Relaxed point defects in Ca2BiSbCs2 (P4mm)

Each is one defect in a periodic cell, named by the atoms that it adds and removes. Nearby atoms may have rearranged, and its site needn't be the most stable one. Unless it was free, the lattice is the bulk crystal's, which may come from another functional.

Sb in place of one Cs atom (Bi8Ca16Cs15Sb9, charge +2), relaxed in r2SCAN+rVV10:
48
Lattice="0 10.8845 -8.8103 10.8845 0 -8.8103 -10.8845 0 -8.8103" pbc="T T T"
Cs -5.228 10.843 -20.826
Cs -0.059 5.609 -20.712
Sb -2.773 8.239 -19.2
Sb 2.708 8.171 -19.14
Ca -8.157 10.606 -18.063
Ca -5.503 8.06 -17.683
Ca -0.162 2.84 -17.638
Ca -2.814 5.492 -17.633
Ca -0.045 8.212 -17.583
Ca 5.456 8.207 -17.58
Ca 2.705 5.525 -17.392
Ca 2.711 10.859 -17.446
Bi 0.294 0.108 -15.958
Sb 2.714 2.119 -15.928
Bi -0.097 5.472 -15.916
Bi 5.505 5.452 -15.911
Bi -5.448 5.496 -15.769
Cs -2.707 2.825 -14.29
Cs 8.112 8.082 -14.312
Cs -8.163 8.18 -14.251
Cs 2.709 8.181 -14.347
Cs -2.681 8.06 -14.209
Cs 0.295 5.091 -12.116
Cs 5.137 5.091 -12.122
Cs 0.184 0.165 -11.988
Cs 5.235 0.174 -11.978
Cs -0.212 10.849 -12.002
Cs -5.431 5.565 -11.88
Sb 2.723 7.914 -10.56
Sb -2.658 2.735 -10.42
Sb 8.083 2.745 -10.422
Sb -2.683 8.238 -10.326
Sb 2.712 2.66 -10.205
Sb -8.169 2.709 -10.122
Ca 0.064 8.059 -8.869
Ca -2.717 0.05 -8.795
Ca 8.145 0.065 -8.792
Ca -5.294 2.82 -8.819
Ca -2.645 5.478 -8.815
Ca -0.006 2.734 -8.665
Ca 5.432 2.739 -8.663
Ca 2.717 5.373 -8.665
Bi -5.729 0.09 -7.149
Bi -0.085 0.002 -6.986
Bi 5.511 0.004 -6.995
Bi -0.005 5.496 -6.968
Cs -2.744 2.813 -5.474
Cs 2.709 2.712 -5.407

Sb in place of one Cs atom (Bi8Ca16Cs15Sb9, charge -2), relaxed in r2SCAN+rVV10:
48
Lattice="0 10.8845 -8.8103 10.8845 0 -8.8103 -10.8845 0 -8.8103" pbc="T T T"
Cs -0.124 5.651 -20.816
Cs -5.235 10.759 -20.816
Cs 5.463 10.863 -20.84
Sb -1.149 9.733 -20.448
Sb 2.925 8.098 -19.161
Sb -2.952 7.932 -19.13
Ca 0.039 8.304 -17.892
Ca 0.04 2.777 -17.72
Ca 2.777 5.447 -17.609
Ca 5.522 8.172 -17.554
Ca -2.692 5.331 -17.462
Ca -5.552 8.192 -17.462
Bi 0.048 0.049 -16.118
Bi -5.439 5.445 -15.86
Bi 0.059 5.488 -15.94
Bi 5.453 5.454 -15.825
Cs -2.645 8.241 -14.452
Cs 2.696 8.217 -14.453
Cs 8.179 8.182 -14.535
Cs 2.633 2.634 -14.319
Cs -2.366 2.149 -14.025
Cs -8.734 8.519 -14.026
Cs 5.415 5.414 -11.988
Cs -5.391 5.493 -12.027
Cs -0.02 5.463 -12.029
Sb -8.115 2.769 -10.506
Sb 8.166 2.756 -10.506
Sb -2.689 8.195 -10.473
Sb 2.757 8.166 -10.506
Sb 2.801 2.801 -10.443
Sb -2.785 2.926 -10.35
Ca -2.58 0.04 -9.083
Ca 2.674 0.013 -8.965
Ca 0.013 2.675 -8.964
Ca -8.107 0.04 -8.909
Ca 8.18 0.052 -8.88
Ca 0.053 8.18 -8.88
Ca 5.475 2.746 -8.788
Ca -5.437 2.778 -8.799
Ca 2.747 5.475 -8.788
Ca -2.712 5.523 -8.742
Bi 0.027 0.028 -7.069
Bi 5.438 0.039 -7.129
Bi -5.396 0.06 -7.131
Bi 0.04 5.439 -7.128
Cs -2.669 2.698 -5.642
Cs 2.725 2.727 -5.583
Cs 0.04 0.039 -3.175

Sb in place of one Cs atom (Bi8Ca16Cs15Sb9, charge -4), relaxed in r2SCAN+rVV10:
48
Lattice="0 10.8845 -8.8103 10.8845 0 -8.8103 -10.8845 0 -8.8103" pbc="T T T"
Bi -0.011 10.873 -25.023
Cs 0.011 5.378 -20.823
Cs 5.478 10.869 -20.824
Sb -0.009 10.877 -20.333
Sb -2.987 7.898 -19.151
Sb 2.975 7.891 -19.151
Ca -0.009 8.424 -18.201
Ca -2.462 10.876 -18.199
Ca 2.444 10.874 -18.197
Ca -0.006 2.751 -17.675
Ca -8.133 10.879 -17.676
Ca 8.117 10.875 -17.686
Ca -2.755 5.36 -17.498
Ca 2.751 5.358 -17.482
Ca -5.524 8.13 -17.497
Ca 5.512 8.119 -17.49
Bi -0.007 5.47 -15.938
Bi -5.415 10.878 -15.939
Bi -0.009 10.877 -15.917
Bi 5.404 10.875 -15.939
Bi -5.446 5.438 -15.765
Bi 5.438 5.439 -15.726
Cs -2.631 8.256 -14.56
Cs 2.621 8.251 -14.552
Cs -2.268 2.23 -13.984
Cs 2.254 2.253 -13.983
Cs -8.652 8.619 -13.985
Cs 8.596 8.598 -14.003
Cs -5.508 0.007 -12.012
Cs -5.454 5.43 -12.001
Cs 5.433 5.431 -11.951
Cs -0.014 5.477 -12.015
Cs -0.003 10.88 -11.958
Sb -8.168 2.717 -10.5
Sb 8.161 2.71 -10.507
Sb -2.731 8.153 -10.507
Sb 2.711 8.16 -10.507
Sb -2.994 2.975 -10.342
Sb 2.97 2.968 -10.325
Ca -0.01 2.444 -9.389
Ca -0.009 8.116 -8.875
Ca 5.516 2.742 -8.681
Ca -5.527 2.752 -8.671
Ca -2.765 5.512 -8.68
Ca 2.742 5.514 -8.682
Bi -0.01 5.403 -7.129
Cs 2.612 2.614 -5.759
Cs -2.634 2.623 -5.741

Sb in place of one Cs atom (Bi8Ca16Cs15Sb9, charge +1, atomic moments summing to 0.6 μB), relaxed in r2SCAN+rVV10:
48
Lattice="0 10.8845 -8.8103 10.8845 0 -8.8103 -10.8845 0 -8.8103" pbc="T T T"
Cs -0.04 5.573 -20.768
Cs -5.298 10.83 -20.783
Sb -2.712 8.179 -19.327
Sb 2.721 8.144 -19.167
Ca -0.222 2.886 -17.669
Ca -2.832 5.493 -17.673
Ca -5.397 8.048 -17.676
Ca -8.002 10.654 -17.711
Ca -0.037 8.215 -17.631
Ca 5.45 8.199 -17.588
Ca -2.672 10.855 -17.634
Ca 2.722 10.863 -17.506
Ca 2.661 5.5 -17.393
Sb 2.419 2.383 -15.975
Bi 0.197 0.176 -15.933
Bi -0.175 5.541 -15.905
Bi 5.46 5.454 -15.899
Bi -5.358 10.718 -15.912
Bi -5.443 5.445 -15.781
Bi -0.018 10.875 -15.811
Cs 8.126 8.114 -14.377
Cs -2.739 2.82 -14.261
Cs -8.08 8.156 -14.263
Cs 2.697 8.189 -14.329
Cs -2.735 8.144 -14.213
Cs 5.214 0.203 -12.054
Cs 0.233 5.179 -12.078
Cs 5.183 5.171 -12.106
Cs 0.161 0.156 -11.995
Cs -0.07 10.839 -11.955
Cs -5.435 5.466 -11.839
Sb 8.056 2.742 -10.474
Sb 2.747 8.041 -10.49
Sb -2.733 2.722 -10.368
Sb 2.701 2.689 -10.256
Sb -2.672 8.218 -10.309
Sb -8.205 2.684 -10.147
Ca 8.124 0.071 -8.822
Ca -2.686 5.451 -8.79
Ca 0.075 8.115 -8.843
Ca -0.018 2.722 -8.7
Ca 5.42 2.732 -8.705
Ca 2.734 5.413 -8.708
Ca -5.38 2.668 -8.608
Bi 5.493 0.007 -7.005
Bi 0.006 5.493 -7.01
Cs -2.704 2.714 -5.515
Cs 2.711 2.711 -5.457

Sb in place of one Cs atom (Bi8Ca16Cs15Sb9, charge -1, atomic moments summing to 0.4 μB), loosely relaxed in r2SCAN+rVV10:
48
Lattice="0 10.8845 -8.8103 10.8845 0 -8.8103 -10.8845 0 -8.8103" pbc="T T T"
Cs -0.023 5.571 -20.838
Cs -5.319 10.865 -20.837
Sb -0.962 9.874 -20.276
Sb -2.854 8.025 -19.219
Sb 2.8 8.101 -19.21
Ca 0.028 2.755 -17.717
Ca 0.039 8.281 -17.671
Ca 2.752 5.431 -17.607
Ca 5.475 8.166 -17.608
Ca -2.687 5.365 -17.511
Ca -5.515 8.198 -17.51
Bi 0.023 0.026 -16.111
Bi -5.417 5.467 -15.891
Bi 0.035 5.47 -15.922
Bi 5.452 5.454 -15.869
Cs 8.233 8.235 -14.481
Cs -2.685 8.206 -14.375
Cs 2.748 8.217 -14.408
Cs 2.585 2.586 -14.311
Cs -2.433 2.342 -14.187
Cs -8.555 8.455 -14.183
Cs 5.445 0.014 -12.025
Cs 0.015 5.446 -12.023
Cs 5.41 5.408 -12.021
Cs -5.431 5.454 -12.044
Sb -8.124 2.759 -10.507
Sb 8.163 2.772 -10.496
Sb -2.72 8.167 -10.481
Sb 2.775 8.164 -10.494
Sb -2.785 2.808 -10.403
Sb 2.789 2.791 -10.444
Ca 2.652 0.015 -8.962
Ca 0.013 2.657 -8.963
Ca -8.128 0.029 -8.903
Ca -2.594 0.037 -8.886
Ca 8.167 0.03 -8.9
Ca 0.03 8.168 -8.901
Ca 5.467 2.744 -8.798
Ca -5.451 2.753 -8.798
Ca -2.72 5.477 -8.798
Ca 2.744 5.469 -8.797
Bi 5.431 0.017 -7.152
Bi 0.016 5.433 -7.152
Bi -5.408 0.037 -7.117
Bi 0.042 0.046 -6.99
Cs -2.67 2.748 -5.602
Cs 2.722 2.728 -5.601
Cs 0.028 0.027 -3.14

Sb in place of one Cs atom (Bi8Ca16Cs15Sb9, charge -3, atomic moments summing to 0.4 μB), relaxed in r2SCAN+rVV10:
48
Lattice="0 10.8845 -8.8103 10.8845 0 -8.8103 -10.8845 0 -8.8103" pbc="T T T"
Bi -0.009 10.875 -25.009
Cs -0.024 5.414 -20.825
Cs -5.47 10.86 -20.836
Sb -0.016 10.875 -20.274
Sb -2.945 7.898 -19.165
Sb 2.847 7.978 -19.213
Ca -2.472 10.836 -18.095
Ca -0.044 8.347 -17.967
Ca -0.001 2.741 -17.703
Ca 8.114 10.87 -17.695
Ca 5.463 8.138 -17.555
Ca -2.766 5.354 -17.501
Ca 2.731 5.374 -17.539
Ca -5.499 8.123 -17.515
Bi 5.382 10.868 -15.963
Bi -0.003 5.462 -15.94
Bi -5.45 5.435 -15.76
Bi 5.433 5.435 -15.814
Bi -0.01 10.875 -15.828
Cs -2.667 8.234 -14.496
Cs 2.653 8.229 -14.497
Cs -2.346 2.305 -14.123
Cs -8.554 8.559 -14.127
Cs 8.552 8.57 -14.056
Cs 2.305 2.288 -14.048
Cs 5.455 0.007 -12.025
Cs -5.45 5.433 -11.996
Cs 5.434 5.433 -11.99
Cs 0.011 5.453 -12.015
Cs -0.006 10.878 -11.934
Sb -8.148 2.725 -10.507
Sb 8.145 2.713 -10.495
Sb -2.75 8.144 -10.508
Sb 2.725 8.157 -10.495
Sb -2.863 2.891 -10.399
Sb 2.929 2.969 -10.352
Ca 2.449 0.031 -9.287
Ca 0.026 2.521 -9.154
Ca -8.131 -0.001 -8.884
Ca -0.013 8.126 -8.894
Ca -5.481 2.73 -8.742
Ca 5.484 2.744 -8.704
Ca -2.748 5.496 -8.728
Ca 2.75 5.515 -8.692
Bi -5.399 -0.001 -7.151
Bi -0.013 5.406 -7.131
Cs -2.671 2.642 -5.686
Cs 2.65 2.636 -5.686

Sb in place of one Ca atom (Bi8Ca15Cs16Sb9, charge -3), relaxed in r2SCAN+rVV10:
48
Lattice="0 10.8845 -8.8103 10.8845 0 -8.8103 -10.8845 0 -8.8103" pbc="T T T"
Bi -0.306 10.786 -24.397
Cs -0.086 5.58 -20.891
Cs -0.09 10.839 -20.655
Cs 5.535 10.828 -20.654
Sb -2.757 8.141 -19.188
Sb 2.727 8.119 -19.24
Ca 0.071 2.541 -17.555
Ca 2.721 5.304 -17.649
Ca -2.716 5.408 -17.608
Ca 0.011 8.093 -17.607
Ca 5.439 8.098 -17.606
Ca -5.583 8.317 -17.611
Ca 2.73 10.822 -17.639
Ca -2.699 10.834 -17.534
Ca 8.147 10.836 -17.533
Bi -5.445 5.468 -15.966
Bi 0.004 5.361 -15.891
Bi 5.437 5.362 -15.9
Bi 0.06 10.825 -15.889
Bi 5.394 10.828 -15.877
Bi -5.126 10.784 -15.586
Cs 2.725 8.042 -14.439
Cs -8.158 8.373 -14.436
Cs 2.722 2.401 -14.339
Cs -2.795 2.66 -14.286
Cs -2.598 8.113 -14.291
Cs 8.052 8.102 -14.295
Cs -5.328 5.552 -12.079
Cs 0.008 5.392 -11.979
Cs 5.435 5.37 -11.983
Cs -5.804 0.056 -11.879
Sb -8.162 3.275 -11.135
Sb 2.731 7.9 -10.627
Sb 2.725 2.646 -10.413
Sb -2.735 2.671 -10.375
Sb 8.18 2.668 -10.386
Sb -2.676 8.145 -10.371
Sb -8.172 1.201 -9.155
Ca 2.727 5.407 -8.867
Ca -0.005 2.686 -8.8
Ca 5.454 2.681 -8.799
Ca -2.718 5.41 -8.793
Ca 0.157 8.329 -8.807
Ca -5.517 2.532 -8.739
Bi 0.016 5.471 -7.159
Cs 2.729 2.75 -5.923
Cs -2.636 2.664 -5.488
Cs 0.369 0.08 -3.099

Sb in place of one Ca atom (Bi8Ca15Cs16Sb9, charge -5), relaxed in r2SCAN+rVV10:
48
Lattice="0 10.8845 -8.8103 10.8845 0 -8.8103 -10.8845 0 -8.8103" pbc="T T T"
Bi -0.485 10.879 -24.153
Cs -5.864 10.867 -20.858
Cs -0.075 5.47 -20.845
Cs -0.154 10.87 -20.509
Cs 5.595 10.873 -20.514
Sb -2.837 8.183 -19.151
Sb 2.719 8.212 -19.218
Ca 2.715 5.428 -17.753
Ca 0.511 2.22 -17.623
Ca -2.722 5.425 -17.623
Ca -0.037 8.127 -17.624
Ca 5.474 8.132 -17.625
Ca -5.946 8.627 -17.627
Sb -8.161 10.871 -17.596
Ca 2.72 10.876 -17.618
Ca -2.765 10.869 -17.491
Ca 8.201 10.88 -17.487
Bi 0.038 5.312 -15.998
Bi 5.394 5.316 -16.007
Bi -5.482 5.55 -15.998
Bi 0.041 10.873 -15.929
Bi 5.398 10.876 -15.927
Bi -4.962 10.867 -15.338
Cs 2.717 8.015 -14.647
Cs 2.712 2.353 -14.302
Cs -2.79 2.786 -14.308
Cs -2.665 8.075 -14.316
Cs 8.116 8.078 -14.317
Cs -8.162 8.505 -14.305
Cs -0.08 5.405 -12.03
Cs 5.508 5.384 -12.036
Cs -5.371 5.46 -12.026
Cs 0.359 10.877 -12.044
Sb -8.166 3.218 -11.009
Sb 2.718 7.644 -11.013
Sb 2.719 2.655 -10.41
Sb -2.84 2.672 -10.334
Sb 8.275 2.671 -10.348
Sb -2.606 8.194 -10.335
Ca 2.724 5.438 -8.944
Ca -5.946 2.228 -8.814
Ca -0.036 2.733 -8.815
Ca 5.475 2.736 -8.817
Ca -2.724 5.435 -8.811
Ca 0.504 8.636 -8.814
Bi 0.042 5.549 -7.195
Cs 2.718 2.852 -5.841
Cs -2.685 2.794 -5.517

Sb in place of one Ca atom (Bi8Ca15Cs16Sb9, charge -2, atomic moments summing to 0.5 μB), relaxed in r2SCAN+rVV10:
48
Lattice="0 10.8845 -8.8103 10.8845 0 -8.8103 -10.8845 0 -8.8103" pbc="T T T"
Bi -0.161 10.827 -24.515
Cs -0.035 5.504 -20.851
Cs 5.508 10.845 -20.715
Cs -5.814 10.874 -20.669
Cs -0.062 10.852 -20.715
Sb 2.727 8.143 -19.249
Sb -2.768 8.152 -19.219
Ca -5.604 8.261 -17.655
Ca 0.099 2.63 -17.581
Ca -2.725 5.427 -17.618
Ca 2.726 5.4 -17.623
Ca -0.01 8.13 -17.625
Ca 5.461 8.128 -17.623
Ca 2.725 10.82 -17.59
Ca -2.733 10.852 -17.577
Ca 8.183 10.852 -17.582
Bi 0.001 5.4 -15.906
Bi 5.444 5.4 -15.905
Bi -5.445 5.462 -15.945
Bi 0.012 10.839 -15.873
Bi 5.44 10.84 -15.874
Bi -5.277 10.829 -15.704
Cs 2.725 8.066 -14.445
Cs -8.159 8.307 -14.43
Cs 2.72 2.58 -14.258
Cs -2.772 2.668 -14.316
Cs -2.665 8.145 -14.331
Cs 8.119 8.129 -14.332
Cs -0.017 5.383 -11.997
Cs 5.453 5.366 -11.997
Cs -5.376 5.496 -12.047
Sb -8.146 3.115 -10.919
Sb 2.724 7.835 -10.662
Sb 2.727 2.616 -10.383
Sb -2.753 2.687 -10.389
Sb 8.205 2.688 -10.4
Sb -2.67 8.151 -10.407
Sb -8.165 0.995 -8.895
Ca 2.725 5.372 -8.86
Ca -5.538 2.633 -8.774
Ca -0.014 2.684 -8.798
Ca 5.467 2.685 -8.8
Ca -2.711 5.428 -8.802
Ca 0.168 8.265 -8.844
Bi 0.012 5.46 -7.134
Cs 2.728 2.742 -5.825
Cs -2.668 2.671 -5.509
Cs 0.384 0.004 -3.057

Sb in place of one Ca atom (Bi8Ca15Cs16Sb9, charge -4, atomic moments summing to 0.4 μB), loosely relaxed in r2SCAN+rVV10:
48
Lattice="0 10.8845 -8.8103 10.8845 0 -8.8103 -10.8845 0 -8.8103" pbc="T T T"
Bi -0.413 10.882 -24.226
Cs -0.098 5.444 -20.837
Cs -5.843 10.873 -20.84
Cs -0.143 10.872 -20.562
Cs 5.555 10.875 -20.522
Sb -2.837 8.172 -19.166
Sb 2.698 8.228 -19.213
Ca 2.701 5.456 -17.757
Ca -5.84 8.457 -17.686
Ca 0.526 2.254 -17.594
Ca -2.715 5.406 -17.626
Ca -0.054 8.125 -17.619
Ca 5.471 8.148 -17.638
Ca 2.694 10.875 -17.583
Ca -2.819 10.867 -17.528
Ca 8.203 10.877 -17.506
Sb -7.801 10.873 -17.384
Bi 0.037 5.309 -15.992
Bi 5.396 5.345 -16.011
Bi -5.486 5.521 -16.006
Bi -0.028 10.872 -15.914
Bi 5.399 10.876 -15.925
Bi -5.149 10.862 -15.413
Cs 2.713 8.028 -14.637
Cs 2.71 2.463 -14.29
Cs -2.777 2.756 -14.325
Cs -2.717 8.09 -14.338
Cs 8.126 8.103 -14.333
Cs -8.163 8.393 -14.284
Cs -0.102 5.42 -12.026
Cs 5.488 5.385 -12.046
Cs -5.393 5.47 -12.044
Cs 0.311 10.871 -12.014
Sb -8.18 3.182 -10.96
Sb 2.704 7.679 -10.958
Sb 2.699 2.636 -10.405
Sb 8.283 2.664 -10.36
Sb -2.602 8.203 -10.354
Sb -2.84 2.684 -10.345
Ca -5.839 2.403 -8.873
Ca 2.706 5.405 -8.945
Ca -0.055 2.734 -8.808
Ca 5.472 2.72 -8.828
Ca -2.714 5.457 -8.816
Ca 0.534 8.617 -8.778
Bi 0.041 5.552 -7.186
Cs 2.709 2.837 -5.824
Cs -2.732 2.773 -5.537

Bi in place of one Cs atom (Bi9Ca16Cs15Sb8, charge +2), relaxed in r2SCAN+rVV10:
48
Lattice="0 10.8845 -8.8103 10.8845 0 -8.8103 -10.8845 0 -8.8103" pbc="T T T"
Cs -0.13 5.574 -20.769
Cs -5.306 10.744 -20.827
Sb -2.755 8.197 -19.215
Sb 2.709 8.247 -19.23
Ca -8.184 10.693 -17.832
Ca -0.147 2.766 -17.664
Ca 2.673 5.586 -17.663
Ca -2.783 5.467 -17.621
Ca -5.47 8.113 -17.63
Ca -0.025 8.222 -17.62
Ca 5.41 8.192 -17.591
Bi 0.159 0.102 -15.94
Bi 2.869 2.569 -15.89
Bi 5.337 5.281 -15.939
Bi 0.02 5.418 -15.943
Bi -5.424 5.496 -15.786
Bi 5.475 10.85 -15.808
Bi -0.056 10.863 -15.786
Cs 8.17 8.153 -14.358
Cs -2.678 2.76 -14.318
Cs 2.68 8.119 -14.319
Cs -8.169 8.22 -14.297
Cs -2.653 8.092 -14.196
Cs 0.283 5.154 -12.068
Cs 0.23 0.213 -12.041
Cs 5.238 0.204 -11.992
Cs 5.226 5.209 -12.041
Cs -5.374 5.588 -11.958
Cs -0.147 10.812 -11.958
Sb -2.585 2.715 -10.476
Sb 2.724 8.025 -10.477
Sb 8.078 2.732 -10.419
Sb -2.731 8.169 -10.295
Sb -8.168 2.722 -10.207
Sb 2.735 2.706 -10.222
Ca -5.255 2.737 -9.021
Ca -2.675 0.027 -8.818
Ca 8.133 0.029 -8.782
Ca -2.659 5.412 -8.811
Ca 0.026 8.098 -8.813
Ca 2.711 0.004 -8.657
Ca 0.022 2.717 -8.666
Ca 5.438 2.728 -8.656
Ca 2.723 5.419 -8.667
Bi -5.608 0.16 -7.147
Bi -0.027 5.468 -6.985
Cs -2.778 2.723 -5.487
Cs 2.721 2.72 -5.407

Bi in place of one Cs atom (Bi9Ca16Cs15Sb8, charge -2), relaxed in r2SCAN+rVV10:
48
Lattice="0 10.8845 -8.8103 10.8845 0 -8.8103 -10.8845 0 -8.8103" pbc="T T T"
Cs -0.083 5.652 -20.821
Cs -5.233 10.801 -20.821
Cs 5.476 10.858 -20.823
Bi -1.059 9.825 -20.504
Sb 2.92 8.077 -19.162
Sb -2.926 7.958 -19.148
Ca 0.039 8.296 -17.864
Ca 0.036 2.773 -17.709
Ca 2.772 5.44 -17.587
Ca -2.692 5.346 -17.484
Ca -5.537 8.191 -17.484
Ca 5.515 8.164 -17.548
Bi 0.044 0.044 -16.089
Bi -5.436 5.447 -15.863
Bi 0.048 5.485 -15.926
Bi 5.448 5.448 -15.808
Cs 8.167 8.172 -14.524
Cs -2.656 8.23 -14.441
Cs 2.698 8.225 -14.438
Cs 2.613 2.614 -14.299
Cs -2.402 2.251 -14.069
Cs -8.635 8.484 -14.069
Cs 5.419 5.418 -11.976
Cs -5.404 5.479 -12.021
Cs -0.023 5.476 -12.013
Sb 8.166 2.75 -10.493
Sb -8.118 2.765 -10.494
Sb -2.691 8.193 -10.459
Sb 2.75 8.167 -10.493
Sb 2.796 2.796 -10.442
Sb -2.806 2.921 -10.352
Ca -2.588 0.04 -9.055
Ca 2.654 0.001 -8.982
Ca 0.001 2.655 -8.981
Ca -8.111 0.036 -8.898
Ca 8.176 0.047 -8.86
Ca 0.047 8.176 -8.859
Ca 5.467 2.741 -8.786
Ca -5.444 2.773 -8.777
Ca 2.742 5.468 -8.786
Ca -2.72 5.515 -8.736
Bi -5.399 0.048 -7.117
Bi 5.424 0.035 -7.133
Bi 0.036 5.425 -7.131
Bi 0.024 0.025 -7.05
Cs -2.661 2.7 -5.627
Cs 2.712 2.714 -5.588
Cs 0.031 0.029 -3.161

Bi in place of one Cs atom (Bi9Ca16Cs15Sb8, charge -4), relaxed in r2SCAN+rVV10:
48
Lattice="0 10.8845 -8.8103 10.8845 0 -8.8103 -10.8845 0 -8.8103" pbc="T T T"
Bi -0.006 10.878 -25.025
Cs 0.007 5.428 -20.814
Cs 5.454 10.869 -20.821
Bi -0.014 10.871 -20.392
Sb 2.971 7.897 -19.152
Sb -2.984 7.902 -19.143
Ca -0.01 8.399 -18.155
Ca -2.488 10.875 -18.153
Ca 2.461 10.871 -18.164
Ca -0.009 2.754 -17.686
Ca -8.131 10.875 -17.686
Ca 8.12 10.876 -17.687
Ca -2.76 5.36 -17.491
Ca 2.756 5.366 -17.481
Ca -5.525 8.124 -17.491
Ca 5.506 8.117 -17.49
Bi -0.005 5.473 -15.938
Bi -5.413 10.88 -15.939
Bi -0.011 10.875 -15.907
Bi 5.402 10.873 -15.939
Bi -5.452 5.431 -15.757
Bi 5.438 5.439 -15.713
Cs -2.642 8.245 -14.538
Cs 2.633 8.248 -14.531
Cs -2.285 2.265 -14.004
Cs 2.292 2.292 -14.016
Cs -8.617 8.602 -14.006
Cs 8.56 8.564 -14.025
Cs -5.459 0.005 -12.003
Cs -5.455 5.429 -11.994
Cs -0.014 5.453 -12.012
Cs 5.432 5.43 -11.935
Cs -0.003 10.879 -11.949
Sb -8.164 2.72 -10.492
Sb 8.153 2.713 -10.503
Sb -2.734 8.148 -10.501
Sb 2.714 8.153 -10.503
Sb -2.99 2.97 -10.343
Sb 2.962 2.96 -10.324
Ca -0.014 2.46 -9.356
Ca -0.008 8.119 -8.876
Ca 5.508 2.739 -8.679
Ca -5.519 2.757 -8.67
Ca -2.768 5.504 -8.679
Ca 2.74 5.507 -8.68
Bi -0.011 5.4 -7.129
Cs -2.638 2.635 -5.72
Cs 2.617 2.618 -5.736

Bi in place of one Cs atom (Bi9Ca16Cs15Sb8, charge +1, atomic moments summing to 0.6 μB), relaxed in r2SCAN+rVV10:
48
Lattice="0 10.8845 -8.8103 10.8845 0 -8.8103 -10.8845 0 -8.8103" pbc="T T T"
Cs -0.104 5.525 -20.793
Cs -5.341 10.762 -20.802
Sb -2.725 8.156 -19.346
Sb 2.713 8.233 -19.254
Ca -2.797 5.478 -17.662
Ca -5.409 8.088 -17.667
Ca -0.044 8.243 -17.667
Ca -2.64 10.842 -17.673
Ca -0.136 2.815 -17.569
Ca 2.592 5.605 -17.624
Ca 5.39 8.181 -17.593
Ca -8.07 10.744 -17.6
Bi 0.115 0.099 -15.917
Bi 2.806 2.776 -15.908
Bi 5.285 5.272 -15.923
Bi -0.122 5.57 -15.925
Bi -5.323 10.774 -15.934
Bi -5.435 5.457 -15.808
Bi -0.017 10.875 -15.802
Bi 5.458 10.852 -15.822
Cs 8.183 8.167 -14.411
Cs -2.715 2.787 -14.316
Cs -8.112 8.186 -14.315
Cs 2.637 8.153 -14.306
Cs -2.724 8.164 -14.216
Cs 0.214 0.204 -12.06
Cs 0.242 5.2 -12.075
Cs 5.241 0.201 -12.048
Cs 5.251 5.24 -12.039
Cs -5.398 5.51 -11.923
Cs -0.066 10.839 -11.902
Sb -2.637 2.71 -10.456
Sb 8.111 2.72 -10.422
Sb 2.723 8.1 -10.435
Sb 2.731 2.716 -10.263
Sb -2.743 8.153 -10.28
Sb -8.161 2.729 -10.193
Ca 8.141 0.028 -8.778
Ca -5.273 2.598 -8.847
Ca -2.694 5.391 -8.805
Ca 0.027 8.132 -8.8
Ca 2.713 0.002 -8.699
Ca 0.01 2.712 -8.702
Ca 5.443 2.723 -8.696
Ca 2.724 5.436 -8.701
Bi -0.031 5.458 -7.017
Cs -2.748 2.652 -5.496
Cs 2.72 2.721 -5.444

Bi in place of one Cs atom (Bi9Ca16Cs15Sb8, charge -1, atomic moments summing to 0.6 μB), relaxed in r2SCAN+rVV10:
48
Lattice="0 10.8845 -8.8103 10.8845 0 -8.8103 -10.8845 0 -8.8103" pbc="T T T"
Cs -0.014 5.567 -20.84
Cs -5.322 10.874 -20.838
Bi -0.849 9.981 -20.312
Sb -2.819 8.058 -19.217
Sb 2.784 8.097 -19.22
Ca 0.026 2.75 -17.706
Ca 2.748 5.429 -17.601
Ca 5.463 8.162 -17.608
Ca 0.037 8.273 -17.638
Ca -2.686 5.38 -17.528
Ca -5.5 8.2 -17.528
Bi 0.02 0.022 -16.088
Bi -5.415 5.47 -15.897
Bi 0.03 5.464 -15.912
Bi 5.448 5.453 -15.862
Cs 8.233 8.235 -14.467
Cs -2.692 8.199 -14.361
Cs 2.749 8.217 -14.394
Cs 2.581 2.582 -14.303
Cs -2.474 2.401 -14.218
Cs -8.492 8.412 -14.218
Cs 5.439 0.015 -12.013
Cs -5.438 5.447 -12.039
Cs 0.015 5.44 -12.011
Cs 5.42 5.418 -12.013
Sb -8.127 2.757 -10.499
Sb 8.163 2.769 -10.484
Sb -2.726 8.162 -10.471
Sb 2.77 8.164 -10.483
Sb -2.791 2.794 -10.411
Sb 2.782 2.783 -10.443
Ca 2.631 0.006 -8.964
Ca 0.003 2.637 -8.966
Ca -8.134 0.027 -8.892
Ca -2.602 0.036 -8.853
Ca 8.163 0.025 -8.888
Ca 0.024 8.164 -8.889
Ca 5.462 2.741 -8.798
Ca -5.454 2.75 -8.79
Ca -2.724 5.467 -8.797
Ca 2.742 5.463 -8.798
Bi 5.419 0.014 -7.154
Bi 0.014 5.421 -7.155
Bi -5.415 0.031 -7.106
Bi 0.039 0.043 -6.959
Cs -2.67 2.749 -5.587
Cs 2.714 2.72 -5.598
Cs 0.021 0.021 -3.122
